Relaxed structures: R-3 MgTiO3(0001) on R-3 Y6WO12(10-11)

4 cells of MgTiO3(0001) on 2 of Y6WO12(10-11), with [10-10] along [10-1-2]; the film is strained by −3.5% and −4.3% in the plane and +2.9% along its normal. The learned potential PET-MAD placed the film on the substrate, for up to three pairs of terminations. DFT then relaxed up to 6 Å on each side of the interface, with the rest of the substrate held and the rest of the film rigid, and the same atoms of each slab alone.

The interface (32 Mg, 168 O, 32 Ti, 6 W and 36 Y atoms), relaxed in r2SCAN+rVV10:
274
Lattice="5.4516 6.3453 0 -7.3853 6.3453 0 0 0 50.4" pbc="T T F"
O -0.957 5.698 6.689
O -1.924 12.043 6.689
O -2.548 2.606 6.966
O -3.515 8.952 6.966
Y -2.742 6.558 7.067
Y 3.676 6.558 7.067
O -3.786 4.826 8.089
O 2.632 4.826 8.089
O -5.138 7.383 8.1
O 1.28 7.383 8.1
W -4.839 9.185 8.163
W 1.58 9.185 8.163
O 0.691 3.163 8.299
O -0.276 9.508 8.299
Y -6.251 5.489 8.511
Y 0.167 5.489 8.511
O -1.844 6.786 8.951
O 4.575 6.786 8.951
O -3.115 2.874 9.835
O -4.082 9.22 9.835
Y -0.77 2.377 9.937
Y -1.736 8.722 9.937
Y -2.921 5.376 10.338
Y 3.497 5.376 10.338
O -0.876 4.525 10.389
O -1.843 10.87 10.389
O -5.021 6.01 10.605
O 1.397 6.01 10.605
O -2.716 7.333 11.481
O 3.702 7.333 11.481
O 0.583 2.51 11.633
O -0.384 8.855 11.633
Y -4.832 7.923 11.748
Y 1.586 7.923 11.748
Y 0.579 4.65 12.211
Y -0.388 10.995 12.211
O -3.463 4.229 12.323
O 2.956 4.229 12.323
O -6.111 6.636 13.066
O 0.308 6.636 13.066
Y -0.649 1.464 13.275
Y -1.616 7.81 13.275
O -1.043 3.809 13.71
O -2.009 10.154 13.71
O -4.085 8.527 13.97
O 2.334 8.527 13.97
W -2.9 4.095 14.169
W 3.518 4.095 14.169
O -2.683 6.007 14.369
O 3.736 6.007 14.369
O -4.758 4.38 14.629
O 1.66 4.38 14.629
Y -5.152 6.725 15.064
Y 1.267 6.725 15.064
O 0.31 1.553 15.273
O -0.657 7.899 15.273
O -2.338 3.96 16.016
O -3.305 10.306 16.016
Y 0.039 3.539 16.128
Y -0.928 9.884 16.128
Y -1.908 6.523 16.599
Y 4.51 6.523 16.599
O -6.323 5.676 16.721
O 0.095 5.676 16.721
O -4.012 7.173 16.866
O 2.406 7.173 16.866
O -0.822 2.142 17.718
O -1.789 8.487 17.718
O 1.489 3.639 17.863
O 0.522 9.984 17.863
Y -2.926 2.792 17.984
Y -3.892 9.137 17.984
Y -4.873 5.776 18.455
Y 1.546 5.776 18.455
O -2.496 5.354 18.567
O 3.923 5.354 18.567
O -5.144 7.761 19.311
O 1.274 7.761 19.311
Y 0.319 2.579 19.513
Y -0.652 8.932 19.511
O -0.085 4.957 19.91
O -1.052 11.3 19.887
O -2.182 3.3 20.175
O -3.127 9.639 20.189
W -1.925 5.213 20.409
W -2.894 11.557 20.402
O -0.787 0.792 20.672
O -1.715 7.132 20.711
O 2.642 5.506 20.901
O -3.784 5.553 20.879
Y -4.198 7.911 21.348
Y 2.216 7.888 21.32
O 1.28 2.69 21.495
O 0.311 9.06 21.506
O -1.343 4.882 22.184
O -2.25 11.299 22.171
Y -5.363 4.7 22.337
Y 1.013 4.646 22.36
Y -0.06 1.315 22.874
Y -0.989 7.778 22.881
O -5.386 6.83 23.02
O 1.005 6.788 22.957
O -2.257 2.115 23.244
O -3.159 8.467 23.291
O 0.169 3.233 23.974
O -0.756 9.696 24.04
O -3.916 4.746 24.067
Y -1.83 4.068 24.242
O 2.429 4.632 24.154
Y -2.79 10.574 24.277
O -1.672 6.347 24.441
O 4.562 6.379 24.385
Y 2.507 6.822 24.618
Y -3.87 6.868 24.687
Mg 1.525 3.298 25.321
Mg 0.49 10.2 25.444
Mg -1.069 6.561 26.192
O -5.172 7.982 26.324
O 2.099 9.212 26.497
O -3.225 10.25 26.645
O -0.401 2.339 26.739
O -1.44 4.751 26.739
O -4.169 5.471 26.729
O 0.646 7.104 26.726
O 1.135 4.405 26.819
O 3.156 6.335 26.781
O -2.625 7.546 26.76
O -1.563 12.235 26.812
O -0.566 9.41 26.851
Ti 0.831 1.14 27.412
Mg 3.404 8.083 27.523
Ti -3.017 4.355 27.565
Ti -2.21 9.154 27.594
Ti 1.641 5.851 27.727
Ti 4.442 5.411 28.001
Ti -0.164 3.779 28.091
Ti -3.878 6.937 28.134
Ti 0.531 8.539 28.132
O -0.751 0.699 28.904
O -1.834 3.287 28.908
O 1.918 7.483 28.95
O 0.959 2.647 28.983
O -4.373 3.759 28.991
O 2.811 5.015 29.038
O 0.196 5.379 29.047
O -2.775 5.798 29.025
O -5.499 6.603 28.95
O -3.508 8.516 29.014
O -1.932 10.552 29.025
O -0.932 8.098 29.058
Mg 2.55 3.293 29.975
Mg -1.165 6.414 30.037
Mg -0.289 11.206 29.95
Mg 3.428 8.015 30.125
Mg 0.718 1.163 30.424
Mg -3.001 4.3 30.482
Mg 1.601 5.905 30.514
Mg -2.108 9.08 30.502
O -0.662 2.231 31.474
O 1.369 4.184 31.485
O -1.363 4.951 31.48
O -4.354 5.403 31.474
O 3.209 6.538 31.48
O 0.218 6.989 31.474
O -2.324 7.357 31.485
O -5.056 8.124 31.48
O 2.248 8.943 31.485
O -0.484 9.71 31.48
O -3.475 10.162 31.474
O -1.444 12.116 31.485
Ti -0.217 3.794 32.33
Ti 4.355 5.38 32.33
Ti -3.91 6.966 32.33
Ti 0.662 8.553 32.33
Ti 2.532 3.258 32.917
Ti -1.161 6.431 32.917
Ti 3.412 8.017 32.917
Ti -0.281 11.19 32.917
O 0.948 2.866 33.764
O -1.594 3.234 33.772
O 2.978 4.82 33.772
O -0.013 5.269 33.765
O -2.745 6.039 33.764
O -5.287 6.406 33.772
O 4.559 6.856 33.765
O 1.828 7.625 33.764
O -0.715 7.992 33.772
O -3.706 8.442 33.765
O 0.867 10.028 33.765
O -1.865 10.798 33.764
Mg 0.722 1.145 34.737
Mg -2.97 4.318 34.737
Mg 1.602 5.904 34.737
Mg -2.091 9.077 34.737
Mg -0.225 3.789 35.247
Mg 4.347 5.376 35.247
Mg -3.918 6.962 35.247
Mg 0.654 8.548 35.247
O -0.448 2.069 36.221
O -3.18 2.836 36.217
O 1.392 4.423 36.217
O -1.599 4.874 36.211
O -4.141 5.242 36.221
O -6.873 6.009 36.217
O 2.973 6.461 36.211
O 0.431 6.828 36.221
O -2.301 7.595 36.217
O -5.292 8.047 36.211
O -0.72 9.633 36.211
O -3.262 10.001 36.221
Ti 2.538 3.265 37.066
Ti -1.155 6.438 37.066
Ti 3.417 8.024 37.066
Ti -0.276 11.196 37.066
Ti 0.715 1.143 37.654
Ti -2.978 4.316 37.654
Ti 1.594 5.902 37.654
Ti -2.098 9.075 37.654
O -0.869 0.751 38.5
O 1.16 2.705 38.509
O -1.83 3.154 38.501
O -4.562 3.924 38.5
O 2.742 4.741 38.501
O 0.01 5.51 38.5
O -2.532 5.877 38.509
O -5.523 6.327 38.501
O 2.04 7.464 38.509
O -0.951 7.913 38.501
O -3.682 8.683 38.5
O -1.653 10.636 38.509
Mg -0.212 3.789 39.493
Mg 4.36 5.375 39.493
Mg -3.905 6.961 39.493
Mg 0.667 8.547 39.493
Mg 2.535 3.258 39.973
Mg -1.157 6.43 39.973
Mg 3.415 8.017 39.973
Mg -0.278 11.189 39.973
O -0.43 2.293 40.971
O 1.186 4.336 40.971
O -1.399 4.726 40.976
O -4.123 5.465 40.971
O 3.173 6.313 40.976
O 0.45 7.052 40.971
O -2.506 7.509 40.971
O -5.092 7.899 40.976
O 2.066 9.095 40.971
O -0.519 9.485 40.976
O -3.243 10.224 40.971
O -1.627 12.268 40.971
Ti 0.722 1.145 41.875
Ti -2.971 4.318 41.875
Ti 1.602 5.904 41.875
Ti -2.091 9.077 41.875
Ti -0.218 3.781 42.356
Ti 4.354 5.368 42.356
Ti -3.911 6.954 42.356
Ti 0.661 8.54 42.356
O 0.865 2.618 43.25
O -1.767 3.439 43.248
O 2.805 5.026 43.248
O 0.248 5.298 43.247
O -2.828 5.79 43.25
O -5.46 6.612 43.248
O 4.82 6.884 43.247
O 1.744 7.377 43.25
O -0.887 8.198 43.248
O -3.445 8.471 43.247
O 1.127 10.057 43.247
O -1.948 10.549 43.25
Mg 2.544 3.25 43.741
Mg -1.149 6.423 43.741
Mg 3.423 8.009 43.741
Mg -0.269 11.182 43.741

The strained slab of R-3 MgTiO3(0001) alone (32 Mg, 96 O and 32 Ti atoms), relaxed in r2SCAN+rVV10:
160
Lattice="5.4516 6.3453 0 -7.3853 6.3453 0 0 0 30.72" pbc="T T F"
Mg 2.521 3.275 6.645
Mg -1.172 6.447 6.646
Mg 3.4 8.033 6.645
Mg -0.293 11.207 6.645
O -0.368 2.321 7.098
O 1.119 4.403 7.097
O -1.435 4.667 7.098
O -4.061 5.493 7.097
O 3.137 6.253 7.098
O 0.511 7.079 7.098
O -2.573 7.575 7.098
O -5.128 7.84 7.097
O 2 9.162 7.098
O -0.556 9.426 7.097
O -3.181 10.252 7.097
O -1.693 12.335 7.098
Ti 0.71 1.157 7.991
Ti -2.984 4.329 7.991
Ti 1.589 5.914 7.991
Ti -2.103 9.089 7.991
Ti -0.232 3.794 8.473
Ti 4.341 5.381 8.473
Ti -3.923 6.967 8.473
Ti 0.648 8.552 8.473
O -0.696 0.604 9.379
O 0.924 2.647 9.377
O -1.803 3.382 9.375
O -4.389 3.776 9.379
O 2.77 4.968 9.374
O 0.183 5.363 9.379
O -2.769 5.82 9.377
O -5.495 6.555 9.374
O 1.804 7.406 9.378
O -0.923 8.141 9.374
O -3.509 8.536 9.379
O -1.889 10.579 9.377
Mg 2.529 3.267 10.378
Mg -1.164 6.44 10.378
Mg 3.408 8.026 10.378
Mg -0.284 11.199 10.378
Mg 0.704 1.15 10.867
Mg -2.989 4.323 10.867
Mg 1.583 5.909 10.867
Mg -2.109 9.082 10.867
O -0.669 2.234 11.843
O -1.37 4.955 11.848
O -4.361 5.407 11.843
O 3.202 6.541 11.848
O 0.211 6.993 11.843
O -5.063 8.128 11.848
O -0.491 9.714 11.848
O -3.482 10.166 11.843
O 1.362 4.188 11.853
O -2.331 7.36 11.853
O 2.241 8.947 11.853
O -1.451 12.119 11.853
Ti -0.224 3.797 12.698
Ti 4.348 5.383 12.698
Ti -3.917 6.97 12.698
Ti 0.655 8.556 12.698
Ti 2.525 3.262 13.286
Ti -1.168 6.434 13.286
Ti 3.405 8.021 13.286
Ti -0.288 11.193 13.286
O 0.941 2.87 14.132
O -1.601 3.237 14.14
O 2.971 4.823 14.14
O -0.02 5.273 14.133
O -2.752 6.043 14.132
O -5.294 6.41 14.14
O 4.552 6.859 14.133
O 1.821 7.629 14.132
O -0.722 7.996 14.14
O -3.713 8.445 14.133
O 0.86 10.032 14.133
O -1.872 10.801 14.132
Mg 0.715 1.149 15.105
Mg -2.977 4.321 15.105
Mg 1.595 5.908 15.105
Mg -2.098 9.08 15.105
Mg -0.232 3.793 15.615
Mg 4.34 5.379 15.615
Mg -3.925 6.965 15.615
Mg 0.647 8.552 15.615
O -0.455 2.073 16.59
O -3.187 2.84 16.585
O 1.385 4.426 16.585
O -1.606 4.878 16.58
O -4.148 5.245 16.59
O -6.88 6.013 16.585
O 2.966 6.464 16.58
O 0.424 6.832 16.59
O -2.308 7.599 16.585
O -5.299 8.05 16.58
O -0.727 9.637 16.58
O -3.269 10.004 16.59
Ti 2.531 3.268 17.435
Ti -1.162 6.441 17.435
Ti 3.41 8.027 17.435
Ti -0.283 11.2 17.435
Ti 0.708 1.147 18.023
Ti -2.985 4.319 18.023
Ti 1.587 5.905 18.023
Ti -2.105 9.078 18.023
O -0.876 0.755 18.869
O 1.153 2.708 18.877
O -1.837 3.158 18.87
O -4.569 3.927 18.869
O 2.735 4.744 18.87
O 0.003 5.514 18.869
O -2.539 5.881 18.877
O -5.53 6.33 18.87
O 2.033 7.467 18.877
O -0.958 7.917 18.87
O -3.689 8.686 18.869
O -1.66 10.64 18.877
Mg -0.219 3.792 19.862
Mg 4.353 5.378 19.862
Mg -3.912 6.965 19.862
Mg 0.66 8.551 19.862
Mg 2.528 3.261 20.342
Mg -1.164 6.434 20.342
Mg 3.408 8.02 20.342
Mg -0.285 11.193 20.342
O -0.437 2.296 21.339
O 1.179 4.34 21.339
O -1.406 4.73 21.344
O -4.13 5.469 21.339
O 3.166 6.316 21.344
O 0.443 7.055 21.339
O -2.513 7.512 21.339
O -5.099 7.903 21.344
O 2.059 9.099 21.339
O -0.526 9.489 21.344
O -3.25 10.228 21.339
O -1.634 12.271 21.339
Ti 0.715 1.149 22.243
Ti -2.978 4.322 22.243
Ti 1.595 5.908 22.243
Ti -2.098 9.081 22.243
Ti -0.225 3.785 22.724
Ti 4.347 5.371 22.724
Ti -3.918 6.957 22.724
Ti 0.654 8.544 22.724
O 0.858 2.621 23.618
O -1.774 3.443 23.616
O 2.798 5.029 23.616
O 0.241 5.301 23.616
O -2.835 5.794 23.618
O -5.467 6.616 23.616
O 4.813 6.888 23.616
O 1.737 7.38 23.618
O -0.894 8.202 23.616
O -3.452 8.474 23.616
O 1.12 10.06 23.616
O -1.955 10.553 23.618
Mg 2.537 3.254 24.109
Mg -1.156 6.426 24.109
Mg 3.416 8.012 24.109
Mg -0.276 11.185 24.109

The interface (32 Mg, 168 O, 32 Ti, 6 W and 36 Y atoms), relaxed in r2SCAN+rVV10:
274
Lattice="5.4516 6.3453 0 -7.3853 6.3453 0 0 0 50.4" pbc="T T F"
O -3.039 7.253 6.755
O 3.379 7.253 6.755
O 0.567 2.704 6.87
O -0.4 9.049 6.87
Y -4.775 8.245 7.141
Y 1.644 8.245 7.141
O -3.413 4.144 7.619
O 3.005 4.144 7.619
Y 0.797 4.567 7.788
Y -0.17 10.912 7.788
O -6.019 6.656 8.066
O 0.4 6.656 8.066
Y -0.657 1.414 8.212
Y -1.624 7.759 8.212
O -0.98 3.817 8.982
O -1.947 10.162 8.982
O -4.101 8.564 9.303
O 2.318 8.564 9.303
W -2.797 4.142 9.408
W -3.764 10.488 9.408
O -2.63 6.002 9.584
O 3.789 6.002 9.584
O -4.756 4.468 9.855
O 1.663 4.468 9.855
Y -5.184 6.79 10.288
Y 1.234 6.79 10.288
O 0.281 1.538 10.38
O -0.686 7.883 10.38
Y 0.053 3.515 11.318
O -2.321 3.985 11.266
Y -0.914 9.86 11.318
O -3.288 10.331 11.266
Y -1.908 6.523 11.796
Y 4.51 6.523 11.796
O -6.323 5.676 11.917
O 0.095 5.676 11.917
O -4.012 7.173 12.062
O 2.406 7.173 12.062
O -0.822 2.142 12.914
O -1.789 8.487 12.914
O 1.489 3.639 13.059
O 0.522 9.984 13.059
Y -2.926 2.792 13.18
Y -3.892 9.137 13.18
Y -4.873 5.776 13.652
Y 1.546 5.776 13.652
O -2.496 5.354 13.764
O 3.923 5.354 13.764
O -5.144 7.761 14.507
O 1.274 7.761 14.507
Y 0.318 2.59 14.716
Y -0.649 8.935 14.716
O -0.076 4.934 15.151
O -1.043 11.28 15.151
O -2.151 3.307 15.411
O -3.118 9.653 15.411
W -1.934 5.22 15.61
W 4.485 5.22 15.61
O -0.749 0.787 15.81
O -1.716 7.132 15.81
O -3.792 5.506 16.07
O 2.627 5.506 16.07
Y -4.185 7.85 16.505
Y 2.234 7.85 16.505
O 1.277 2.679 16.714
O 0.31 9.024 16.714
O -1.371 5.086 17.457
O -2.338 11.431 17.457
Y -5.413 4.664 17.569
Y 1.006 4.664 17.569
Y 0.025 1.303 18.04
Y -0.942 7.648 18.04
O -5.356 6.801 18.162
O 1.062 6.801 18.162
O -2.078 1.953 18.307
O -3.045 8.298 18.307
O 0.145 3.267 19.159
O -0.822 9.612 19.159
O -3.952 4.755 19.287
O 2.411 4.758 19.337
Y -1.956 3.888 19.418
Y -2.946 10.303 19.403
O 4.85 6.37 19.901
Y -3.947 6.899 19.882
Y 2.52 6.882 19.88
O -1.511 6.45 19.998
O -4.246 8.912 20.768
O 2.226 8.88 20.76
Y 0.299 10.021 20.94
Y 1.253 3.718 21.072
O -5.474 5.958 21.359
O 0.834 6.05 21.376
O -2.097 10.748 21.56
O 0.129 1.846 21.692
O -1.193 4.423 21.712
W -0.957 6.306 21.79
W 5.351 6.358 21.81
O -0.723 8.198 22.038
O 3.579 6.506 22.229
O -2.846 6.612 22.201
Y -3.09 8.981 22.627
Y -2.213 2.529 22.739
O -4.23 3.75 23.144
O 2.023 3.803 23.329
Y -4.61 5.866 23.402
O -6.773 6.421 23.586
O -0.487 6.273 23.89
O 2.124 7.657 24.244
O -4.259 7.814 24.164
Y 0.06 8.615 24.272
O -1.899 9.394 24.316
O -0.91 2.76 24.368
Y 1.708 5.591 24.513
Y 1.073 2.163 24.722
Mg -3.198 8.651 25.5
Mg -1.952 1.682 25.667
Mg -1.185 6.02 25.739
O 1.285 4.165 26.399
O 3.136 6.091 26.464
O 0.56 6.663 26.516
O -3.929 5.158 26.581
O -0.498 9.186 26.643
O -0.25 1.895 26.727
O -1.418 4.441 26.743
O -2.285 7.356 26.651
O -5.037 7.757 26.734
O -1.415 12.149 26.661
O 2.22 8.936 26.772
O -3.116 9.871 26.9
Ti 4.455 5.221 27.423
Mg -0.138 10.915 27.365
Ti -0.038 3.556 27.506
Ti -3.783 6.686 27.528
Ti 0.764 8.195 27.526
Ti 1.761 5.633 27.949
Ti -2.783 4.018 28.032
Ti -6.525 7.29 28.005
Ti -1.988 8.829 28.113
O -5.229 6.161 28.848
O 1.016 2.524 28.95
O 3.042 4.736 28.894
O 0.298 4.986 28.876
O -2.689 5.668 28.933
O 4.824 6.578 28.912
O 1.883 7.219 28.895
O 1.024 9.819 28.852
O -1.665 10.487 28.878
O -1.527 3.107 28.985
O -0.636 7.837 28.956
O -3.422 8.151 29.012
Mg -1.015 6.144 29.893
Mg 3.555 7.736 29.901
Mg -4.71 9.37 29.902
Mg -0.116 10.935 30.043
Mg -0.074 3.524 30.42
Mg -3.753 6.702 30.417
Mg 0.794 8.287 30.402
Mg -2.876 11.476 30.378
O -0.452 1.836 31.399
O 1.597 4.01 31.403
O -1.349 4.725 31.393
O -4.145 5.009 31.399
O 3.223 6.311 31.393
O 0.427 6.595 31.399
O -2.095 7.182 31.403
O -5.042 7.897 31.393
O 2.477 8.768 31.403
O -0.47 9.484 31.393
O -3.265 9.768 31.399
O -1.216 11.941 31.403
Ti -2.828 4.05 32.248
Ti 1.744 5.637 32.248
Ti -6.52 7.223 32.248
Ti -1.948 8.809 32.248
Ti -1.005 6.172 32.836
Ti 3.568 7.758 32.836
Ti -4.697 9.344 32.836
Ti -0.125 10.931 32.836
O 1.211 2.323 33.691
O -1.735 3.038 33.682
O 2.837 4.624 33.682
O 0.316 5.212 33.683
O -2.481 5.496 33.691
O -5.428 6.21 33.682
O 4.889 6.798 33.683
O 2.091 7.082 33.691
O -0.856 7.797 33.682
O -3.376 8.385 33.683
O 1.196 9.971 33.683
O -1.602 10.255 33.691
Mg -0.068 3.52 34.655
Mg -3.76 6.693 34.655
Mg 0.812 8.279 34.655
Mg -2.881 11.452 34.655
Mg -2.825 4.059 35.166
Mg 1.748 5.645 35.166
Mg -6.517 7.231 35.166
Mg -1.945 8.817 35.166
O -0.412 2.081 36.13
O 1.365 3.951 36.135
O -1.158 4.538 36.14
O -4.104 5.254 36.13
O 3.415 6.125 36.14
O 0.468 6.84 36.13
O -2.328 7.124 36.135
O -4.85 7.711 36.14
O 2.244 8.71 36.135
O -0.278 9.297 36.14
O -3.225 10.012 36.13
O -1.448 11.883 36.135
Ti -1.01 6.165 36.985
Ti 3.562 7.752 36.985
Ti -4.703 9.338 36.985
Ti -0.131 10.924 36.985
Ti -0.067 3.528 37.573
Ti -3.76 6.701 37.573
Ti 0.813 8.287 37.573
Ti -2.88 11.46 37.573
O 1.254 2.568 38.42
O -1.544 2.852 38.427
O 3.029 4.438 38.427
O 0.082 5.153 38.419
O -2.438 5.741 38.42
O -5.236 6.025 38.427
O 4.654 6.739 38.419
O 2.134 7.327 38.42
O -0.664 7.611 38.427
O -3.611 8.325 38.419
O 0.961 9.912 38.419
O -1.559 10.5 38.42
Mg -2.822 4.046 39.412
Mg 1.75 5.632 39.412
Mg -6.515 7.219 39.412
Mg -1.942 8.805 39.412
Mg -1.004 6.169 39.892
Mg 3.568 7.755 39.892
Mg -4.696 9.341 39.892
Mg -0.124 10.928 39.892
O -0.235 1.905 40.895
O 1.42 4.167 40.889
O -1.376 4.486 40.89
O -3.928 5.078 40.895
O 3.196 6.073 40.89
O 0.644 6.664 40.895
O -2.273 7.34 40.889
O -5.069 7.659 40.89
O 2.299 8.926 40.889
O -0.497 9.245 40.89
O -3.048 9.837 40.895
O -1.394 12.099 40.889
Ti -0.068 3.52 41.793
Ti -3.761 6.693 41.793
Ti 0.811 8.279 41.793
Ti -2.881 11.452 41.793
Ti -2.816 4.053 42.275
Ti 1.757 5.639 42.275
Ti -6.508 7.225 42.275
Ti -1.936 8.812 42.275
O 0.982 2.463 43.167
O -1.502 3.158 43.168
O 3.07 4.744 43.168
O 0.327 4.95 43.166
O -2.711 5.636 43.167
O -5.195 6.33 43.168
O 4.899 6.537 43.166
O 1.861 7.222 43.167
O -0.623 7.916 43.168
O -3.365 8.123 43.166
O 1.207 9.709 43.166
O -1.831 10.394 43.167
Mg -0.995 6.161 43.66
Mg 3.577 7.748 43.66
Mg -4.687 9.334 43.66
Mg -0.115 10.92 43.66
